Relaxed structures: Ca2CdAsSb

In Ca2CdAsSb, one Cd atom in 6 was replaced by Al, Cu or Bi. All runs used one cell of 30 atoms, in which the atoms and the lattice relaxed.

Ca2CdAsSb (Cmc21), relaxed in vdW-DF2 (VASP):
{"group": "Cmc2_1", "cell": {"a": 4.547, "b": 17.136, "c": 7.793}, "sites": [["As", "4a", 0, 0.1833, 0.2737], ["Ca", "4a", 0, 0.0411, 0.4971], ["Ca", "4a", 0, 0.2106, 0.8865], ["Cd", "4a", 0, 0.402, 0.672], ["Sb", "4a", 0, 0.4282, 0.2888]]}

Ca2CdAsSb (Cmc21), relaxed in r2SCAN+D3(BJ) (our DFT code):
{"group": "Cmc2_1", "cell": {"a": 4.416, "b": 16.435, "c": 7.525}, "sites": [["As", "4a", 0, 0.1792, 0.2707], ["Ca", "4a", 0, 0.0369, 0.5017], ["Ca", "4a", 0, 0.212, 0.8811], ["Cd", "4a", 0, 0.4024, 0.673], ["Sb", "4a", 0, 0.4277, 0.2917]]}

Al substituting for Cd in Ca2CdAsSb (Cmc21), 1 in 6, relaxed in r2SCAN (our DFT code):
30
Lattice="-4.4763 0.031 7.5678 6.7143 -8.1996 -0.0338 6.7133 8.1988 0.033" pbc="T T T"
Ca 8.961 -0.575 0.033
Ca 4.464 -0.579 0.053
Ca 6.717 7.579 0.072
Cd 6.715 1.584 1.282
Cd 11.206 1.586 1.303
Cd 2.221 1.599 1.35
As 6.709 -5.279 2.049
As 4.477 2.914 2.017
As 8.955 2.916 1.978
Sb 6.721 -1.207 2.205
Sb 4.468 6.99 2.241
Sb 2.237 -1.195 2.33
Ca 4.467 -3.497 2.874
Ca 6.723 4.697 2.88
Ca 2.236 4.71 2.96
Ca -0.052 0.582 3.822
Ca 4.524 0.598 3.801
Ca 8.957 0.622 3.788
Al 2.24 -1.564 5.101
Cd 6.724 -1.585 5.102
Cd 4.463 6.61 5.141
As 0.148 -2.756 5.731
As 4.326 -2.762 5.736
Sb 2.235 1.134 5.941
As 2.238 5.295 5.88
Sb -2.255 1.23 6.022
Sb 6.735 1.244 5.978
Ca 4.52 3.504 6.632
Ca 2.238 -4.688 6.684
Ca -0.049 3.521 6.664

Al substituting for Cd in Ca2CdAsSb (Cmc21), 1 in 6, relaxed in PBEsol (our DFT code):
30
Lattice="-4.4519 0.0313 7.4413 6.6795 -8.0717 -0.0329 6.6768 8.0695 0.0333" pbc="T T T"
Ca 8.916 -0.526 0.029
Ca 4.434 -0.529 0.053
Ca 6.682 7.502 0.074
Cd 2.207 1.569 1.336
Cd 6.678 1.551 1.269
Cd 11.149 1.553 1.291
As 8.908 2.866 1.949
As 6.675 -5.2 2.036
As 4.452 2.862 2.003
Sb 6.687 -1.237 2.133
Sb 4.443 6.835 2.175
Sb 2.224 -1.21 2.265
Ca 4.441 -3.462 2.822
Ca 6.688 4.599 2.837
Ca 2.227 4.612 2.927
Ca 4.502 0.545 3.738
Ca 8.909 0.577 3.718
Ca -0.053 0.534 3.758
Al 2.228 -1.525 5.031
Cd 6.699 -1.55 5.015
Cd 4.43 6.52 5.058
As 0.127 -2.714 5.659
As 4.325 -2.718 5.651
Sb 2.221 1.169 5.82
As 2.226 5.213 5.811
Sb -2.247 1.25 5.893
Sb 6.706 1.256 5.854
Ca 4.5 3.46 6.514
Ca 2.228 -4.591 6.589
Ca -0.052 3.483 6.561

Al substituting for Cd in Ca2CdAsSb (Cmc21), 1 in 6, relaxed in vdW-DF2 (VASP):
30
Lattice="-4.5685 0.0241 7.765 6.8541 -8.5334 -0.0249 6.8521 8.5317 0.0252" pbc="T T T"
Ca 4.555 -0.656 0.026
Ca 9.142 -0.657 0.002
Ca 6.862 7.823 0.03
Cd 11.436 1.643 1.348
Cd 6.855 1.651 1.313
Cd 2.268 1.661 1.404
As 4.568 3.121 2.096
As 9.144 3.114 2.06
As 6.846 -5.419 2.154
Sb 6.858 -1.271 2.229
Sb 4.564 7.247 2.243
Sb 2.285 -1.267 2.371
Ca 4.562 -3.609 2.966
Ca 6.866 4.909 2.973
Ca 2.278 4.93 3.054
Ca 9.143 0.722 3.849
Ca -0.061 0.68 3.878
Ca 4.626 0.708 3.852
Al 2.286 -1.647 5.231
Cd 6.855 -1.643 5.232
Cd 4.566 6.875 5.254
As 0.182 -2.954 5.928
As 4.385 -2.962 5.925
Sb 2.282 1.144 6.059
Sb 6.872 1.309 6.099
As 2.286 5.411 6.064
Sb -2.299 1.284 6.15
Ca 4.615 3.611 6.848
Ca 2.286 -4.94 6.924
Ca -0.055 3.631 6.873

Al substituting for Cd in Ca2CdAsSb (Cmc21), 1 in 6, relaxed in r2SCAN+D3(BJ) (our DFT code):
30
Lattice="-4.4561 0.0342 7.482 6.6847 -8.1306 -0.0367 6.6829 8.1291 0.0363" pbc="T T T"
Ca 8.922 -0.554 0.032
Ca 4.441 -0.556 0.055
Ca 6.688 7.531 0.078
Cd 2.209 1.588 1.341
Cd 6.685 1.573 1.271
Cd 11.157 1.574 1.295
As 6.679 -5.231 2.039
As 4.456 2.892 2.008
As 8.916 2.896 1.963
Sb 6.692 -1.215 2.164
Sb 4.447 6.913 2.205
Sb 2.226 -1.199 2.29
Ca 4.447 -3.47 2.832
Ca 6.693 4.651 2.847
Ca 2.227 4.664 2.932
Ca 8.917 0.604 3.744
Ca -0.053 0.56 3.78
Ca 4.504 0.575 3.759
Cd 6.699 -1.569 5.047
Al 2.23 -1.549 5.048
Cd 4.439 6.558 5.092
As 0.142 -2.733 5.682
As 4.313 -2.738 5.678
As 2.228 5.247 5.836
Sb 2.224 1.145 5.86
Sb -2.248 1.239 5.939
Sb 6.709 1.249 5.897
Ca 4.504 3.479 6.547
Ca 2.229 -4.64 6.606
Ca -0.054 3.499 6.584

Al substituting for Cd in Ca2CdAsSb (Cmc21), 1 in 6, relaxed in HSE06 (our DFT code):
30
Lattice="-4.4829 0.0316 7.5881 6.7249 -8.2154 -0.034 6.7245 8.215 0.0344" pbc="T T T"
Ca 8.974 -0.585 0.033
Ca 4.472 -0.589 0.055
Ca 6.729 7.587 0.077
Cd 6.726 1.595 1.288
Cd 11.225 1.595 1.311
Cd 2.224 1.606 1.361
As 6.719 -5.287 2.05
As 4.485 2.92 2.022
As 8.971 2.926 1.977
Sb 6.733 -1.198 2.215
Sb 2.241 -1.186 2.348
Sb 4.474 7.012 2.251
Ca 4.474 -3.493 2.876
Ca 6.735 4.716 2.882
Ca 2.239 4.727 2.967
Ca -0.052 0.587 3.836
Ca 4.531 0.601 3.816
Ca 8.972 0.635 3.8
Al 2.243 -1.555 5.116
Cd 6.741 -1.59 5.11
Cd 4.466 6.62 5.149
As 0.148 -2.76 5.737
As 4.333 -2.765 5.743
As 2.243 5.294 5.898
Sb 2.238 1.125 5.964
Sb -2.259 1.218 6.048
Sb 6.749 1.233 6.002
Ca 4.53 3.497 6.646
Ca 2.243 -4.699 6.699
Ca -0.049 3.515 6.683

Cu substituting for Cd in Ca2CdAsSb (Cmc21), 1 in 6, relaxed in r2SCAN (our DFT code):
30
Lattice="-4.4146 0.0561 7.6187 6.6228 -8.1569 -0.0617 6.6226 8.1568 0.0626" pbc="T T T"
Ca 4.429 -0.613 0.023
Ca 8.787 -0.585 0.004
Ca 6.653 7.556 0.111
Cd 2.21 1.561 1.333
Cd 6.606 1.59 1.284
Cd 11.054 1.573 1.31
As 6.622 -5.266 2.02
As 8.834 2.905 1.998
As 4.412 2.898 2.08
Sb 6.628 -1.195 2.242
Sb 2.215 -1.19 2.314
Sb 4.4 6.953 2.272
Ca 4.381 -3.481 2.93
Ca 2.199 4.653 2.995
Ca 6.663 4.682 2.966
Ca 8.831 0.625 3.819
Ca 0.034 0.517 3.875
Ca 4.381 0.521 3.877
Cu 2.209 -1.499 5.095
Cd 6.621 -1.54 5.132
Cd 4.418 6.62 5.171
As 0.108 -2.717 5.741
As 4.306 -2.717 5.76
As 2.21 5.302 5.919
Sb 2.196 1.183 6.031
Sb -2.22 1.275 6.032
Sb 6.648 1.266 6.031
Ca 2.208 -4.531 6.707
Ca -0.049 3.546 6.75
Ca 4.464 3.533 6.692

Cu substituting for Cd in Ca2CdAsSb (Cmc21), 1 in 6, relaxed in PBEsol (our DFT code):
30
Lattice="-4.41 0.0659 7.4735 6.6159 -7.9994 -0.0721 6.6152 7.9988 0.0727" pbc="T T T"
Ca 4.422 -0.545 0.03
Ca 8.783 -0.519 0.005
Ca 6.642 7.465 0.125
Cd 2.208 1.529 1.311
Cd 11.039 1.532 1.29
Cd 6.599 1.551 1.27
As 6.614 -5.176 1.985
As 8.825 2.84 1.969
As 4.408 2.833 2.06
Sb 2.212 -1.212 2.249
Sb 6.624 -1.227 2.166
Sb 4.393 6.762 2.21
Ca 4.382 -3.443 2.867
Ca 6.652 4.562 2.924
Ca 2.195 4.53 2.975
Ca 8.823 0.56 3.746
Ca 0.031 0.458 3.806
Ca 4.378 0.46 3.807
Cd 6.619 -1.493 5.044
Cu 2.207 -1.438 5.002
Cd 4.408 6.511 5.104
As 0.112 -2.633 5.641
As 4.298 -2.632 5.649
As 2.207 5.217 5.85
Sb 2.192 1.215 5.88
Sb -2.221 1.313 5.881
Sb 6.646 1.303 5.876
Ca 2.206 -4.403 6.576
Ca -0.056 3.513 6.631
Ca 4.465 3.493 6.561

Cu substituting for Cd in Ca2CdAsSb (Cmc21), 1 in 6, relaxed in vdW-DF2 (VASP):
30
Lattice="-4.5164 0.0463 7.8194 6.7751 -8.4539 -0.0509 6.775 8.4538 0.0514" pbc="T T T"
Ca 6.812 7.776 0.06
Cd 11.31 1.633 1.34
Cd 6.755 1.659 1.319
Cd 2.259 1.629 1.35
As 6.771 -5.387 2.127
As 9.04 3.08 2.09
As 4.513 3.075 2.173
Sb 2.269 -1.231 2.332
Sb 6.776 -1.245 2.274
Sb 4.502 7.199 2.281
Ca 4.474 -3.574 3.05
Ca 2.25 4.853 3.085
Ca 6.823 4.888 3.068
Ca 0.046 0.587 3.937
Ca 4.472 0.592 3.936
Ca 9.032 0.696 3.884
Cu 2.263 -1.589 5.233
Cd 6.768 -1.614 5.266
Cd 4.524 6.847 5.285
As 0.099 -2.92 5.941
As 4.417 -2.925 5.972
As 2.263 5.416 6.091
Sb 2.248 1.222 6.171
Sb -2.268 1.322 6.151
Sb 6.795 1.309 6.157
Ca 2.254 -4.747 6.934
Ca 4.564 3.63 6.905
Ca -0.044 3.642 6.961
Ca 0.025 -0.642 7.798
Ca 4.456 -0.617 7.782

Cu substituting for Cd in Ca2CdAsSb (Cmc21), 1 in 6, relaxed in r2SCAN+D3(BJ) (our DFT code):
30
Lattice="-4.4097 0.0619 7.5175 6.6152 -8.0729 -0.0678 6.6149 8.0727 0.0683" pbc="T T T"
Ca 4.422 -0.58 0.026
Ca 8.779 -0.55 0.007
Ca 6.645 7.506 0.118
Cd 2.207 1.548 1.322
Cd 6.597 1.573 1.275
Cd 11.042 1.558 1.295
As 6.613 -5.214 2.004
As 8.825 2.872 1.978
As 4.407 2.866 2.068
Sb 6.62 -1.207 2.195
Sb 4.394 6.859 2.229
Sb 2.214 -1.198 2.27
Ca 4.378 -3.456 2.887
Ca 6.654 4.624 2.923
Ca 2.197 4.599 2.959
Ca 0.031 0.488 3.828
Ca 4.378 0.492 3.829
Ca 8.821 0.594 3.769
Cu 2.206 -1.47 5.033
Cd 6.616 -1.52 5.074
Cd 4.409 6.556 5.117
As 0.107 -2.678 5.672
As 4.303 -2.68 5.698
Sb 2.193 1.2 5.93
Sb -2.22 1.29 5.933
Sb 6.643 1.282 5.928
As 2.208 5.254 5.868
Ca 2.204 -4.469 6.61
Ca 4.462 3.507 6.591
Ca -0.051 3.52 6.655

Cu substituting for Cd in Ca2CdAsSb (Cmc21), 1 in 6, relaxed in HSE06 (our DFT code):
30
Lattice="-4.4273 0.0529 7.6431 6.6417 -8.1742 -0.0584 6.642 8.1744 0.0595" pbc="T T T"
Ca 4.443 -0.624 0.02
Ca 8.813 -0.593 0.006
Ca 6.671 7.568 0.106
Cd 2.218 1.569 1.331
Cd 6.624 1.6 1.295
Cd 11.085 1.581 1.316
As 6.642 -5.278 2.023
As 8.861 2.913 2.002
As 4.424 2.904 2.088
Sb 2.223 -1.187 2.306
Sb 6.646 -1.189 2.254
Sb 4.413 6.977 2.282
Ca 4.394 -3.481 2.942
Ca 2.206 4.673 2.993
Ca 6.682 4.703 2.971
Ca 8.855 0.635 3.835
Ca 0.042 0.523 3.888
Ca 4.386 0.527 3.891
Cd 6.642 -1.551 5.146
Cu 2.216 -1.525 5.107
Cd 4.428 6.628 5.184
As 0.091 -2.74 5.757
As 4.336 -2.741 5.783
As 2.217 5.308 5.925
Sb 2.202 1.191 6.065
Sb -2.225 1.27 6.053
Sb 6.666 1.257 6.057
Ca 2.213 -4.547 6.73
Ca 4.475 3.534 6.717
Ca -0.044 3.546 6.776

Bi substituting for Cd in Ca2CdAsSb (Cmc21), 1 in 6, relaxed in r2SCAN (our DFT code) (doubtful: the result may have an error that comes from the set-up or the analysis):
30
Lattice="-4.4682 -0.0279 7.5909 6.6937 -8.4338 0.0238 6.7096 8.4469 -0.0245" pbc="T T T"
Cd 2.263 1.707 1.253
Cd 6.703 1.672 1.335
Cd 11.144 1.655 1.316
As 6.697 -5.409 2.002
Sb 2.246 -1.128 2.115
As 4.468 3.039 2.082
As 8.933 3.007 2.136
Sb 6.679 -1.168 2.224
Sb 4.495 7.259 2.205
Ca 2.234 4.899 2.845
Ca 4.491 -3.602 2.875
Ca 6.675 4.836 2.923
Ca 8.932 0.599 3.81
Ca 0.036 0.716 3.78
Ca 4.441 0.695 3.807
Bi 2.225 -1.995 5.02
Cd 6.712 -1.63 5.109
Cd 4.464 6.811 5.088
As 2.24 5.473 5.79
As 4.646 -3.145 5.938
As -0.193 -3.154 5.981
Sb -2.2 1.186 5.99
Sb 6.666 1.177 6.024
Sb 2.243 1.333 6.054
Ca 2.217 -5.012 6.64
Ca 0.127 3.568 6.74
Ca 4.351 3.562 6.769
Ca 0.054 -0.636 7.538
Ca 4.443 -0.658 7.58
Ca 2.22 7.817 7.552

Bi substituting for Cd in Ca2CdAsSb (Cmc21), 1 in 6, relaxed in PBEsol (our DFT code) (doubtful: the result may have an error that comes from the set-up or the analysis):
30
Lattice="-4.4677 -0.0224 7.4425 6.6926 -8.2611 0.0176 6.7057 8.2717 -0.0202" pbc="T T T"
Cd 2.252 1.625 1.264
Cd 6.716 1.623 1.316
Cd 11.133 1.614 1.299
As 6.699 -5.319 1.967
Sb 2.235 -1.233 2.022
As 4.462 2.943 2.046
Sb 6.688 -1.203 2.133
As 8.93 2.944 2.132
Sb 4.49 7.051 2.134
Ca 4.508 -3.544 2.813
Ca 2.235 4.766 2.797
Ca 6.651 4.702 2.895
Ca 8.931 0.54 3.739
Ca 0.017 0.644 3.705
Ca 4.451 0.612 3.726
Bi 2.219 -1.89 4.947
Cd 6.721 -1.577 5.011
Cd 4.456 6.686 5.011
As 2.238 5.377 5.695
As 4.647 -3.05 5.804
As -0.193 -3.053 5.891
Sb -2.202 1.222 5.85
Sb 6.659 1.227 5.864
Sb 2.243 1.351 5.887
Ca 2.222 -4.866 6.493
Ca 0.12 3.527 6.608
Ca 4.347 3.527 6.661
Ca 4.464 -0.59 7.435
Ca 0.042 -0.54 7.408
Ca 2.204 7.721 7.408

Bi substituting for Cd in Ca2CdAsSb (Cmc21), 1 in 6, relaxed in vdW-DF2 (VASP) (doubtful: the result may have an error that comes from the set-up or the analysis):
30
Lattice="-4.5784 -0.0357 7.783 6.859 -8.7233 0.0321 6.8731 8.7351 -0.0338" pbc="T T T"
Cd 2.314 1.777 1.288
Cd 6.872 1.718 1.351
Cd 11.418 1.713 1.351
As 6.858 -5.508 2.1
As 4.588 3.221 2.146
Sb 6.846 -1.236 2.231
Sb 2.296 -1.144 2.166
As 9.147 3.184 2.218
Sb 4.605 7.482 2.21
Ca 2.293 5.084 2.941
Ca 4.599 -3.707 2.986
Ca 6.833 5.007 3.038
Ca 0.028 0.808 3.833
Ca 9.149 0.686 3.865
Ca 4.56 0.791 3.857
Bi 2.283 -2.082 5.172
Cd 6.88 -1.702 5.222
Cd 4.568 7.035 5.198
As 2.297 5.568 5.962
As 4.744 -3.323 6.134
Sb -2.26 1.235 6.1
Sb 6.836 1.217 6.139
Sb 2.295 1.366 6.144
As -0.184 -3.327 6.182
Ca 2.269 -5.214 6.878
Ca 0.127 3.648 6.929
Ca 4.463 3.639 6.971
Ca 0.038 -0.717 7.714
Ca 4.564 -0.743 7.748
Ca 2.273 8.002 7.704

Bi substituting for Cd in Ca2CdAsSb (Cmc21), 1 in 6, relaxed in r2SCAN+D3(BJ) (our DFT code) (doubtful: the result may have an error that comes from the set-up or the analysis):
30
Lattice="-4.454 -0.0264 7.4933 6.6721 -8.3604 0.0219 6.6878 8.3733 -0.023" pbc="T T T"
Cd 2.255 1.69 1.246
Cd 11.106 1.643 1.306
Cd 6.683 1.657 1.324
As 6.676 -5.36 1.983
Sb 2.237 -1.145 2.074
As 4.454 3.011 2.07
As 8.903 2.982 2.131
Sb 6.658 -1.177 2.177
Sb 4.481 7.177 2.161
Ca 4.477 -3.569 2.827
Ca 2.226 4.852 2.797
Ca 6.653 4.792 2.888
Ca 0.035 0.691 3.73
Ca 8.903 0.57 3.763
Ca 4.426 0.664 3.757
Bi 2.216 -1.973 4.97
Cd 4.453 6.75 5.032
Cd 6.689 -1.616 5.05
As 2.233 5.427 5.727
As -0.194 -3.126 5.932
As 4.631 -3.116 5.877
Sb -2.191 1.194 5.898
Sb 6.642 1.19 5.928
Sb 2.235 1.341 5.954
Ca 2.212 -4.961 6.534
Ca 0.129 3.542 6.647
Ca 4.334 3.535 6.681
Ca 0.055 -0.604 7.442
Ca 4.429 -0.631 7.481
Ca 2.21 7.774 7.455

Bi substituting for Cd in Ca2CdAsSb (Cmc21), 1 in 6, relaxed in HSE06 (our DFT code) (doubtful: the result may have an error that comes from the set-up or the analysis):
30
Lattice="-4.4691 -0.029 7.6151 6.6956 -8.4512 0.0253 6.715 8.4671 -0.0233" pbc="T T T"
Cd 2.265 1.72 1.249
Cd 6.706 1.687 1.347
Cd 11.152 1.669 1.322
As 6.701 -5.417 2
Sb 2.247 -1.116 2.134
As 8.939 3.015 2.149
As 4.468 3.051 2.081
Sb 6.678 -1.157 2.245
Sb 4.504 7.288 2.218
Ca 4.494 -3.602 2.877
Ca 8.93 -3.525 2.867
Ca 6.679 4.853 2.927
Ca 8.937 0.599 3.83
Ca 0.04 0.727 3.794
Ca 4.443 0.708 3.826
Bi 2.227 -1.994 5.028
Cd 6.704 -1.641 5.132
Cd 4.483 6.817 5.105
As 2.245 5.484 5.792
As -0.173 -3.168 6.001
As 4.628 -3.153 5.962
Sb -2.195 1.175 6.012
Sb 6.668 1.172 6.052
Sb 2.247 1.313 6.091
Ca 2.219 -5.041 6.652
Ca 0.135 3.573 6.754
Ca 4.35 3.569 6.794
Ca 4.444 -0.663 7.616
Ca 0.055 -0.647 7.572
Ca 2.228 7.824 7.574
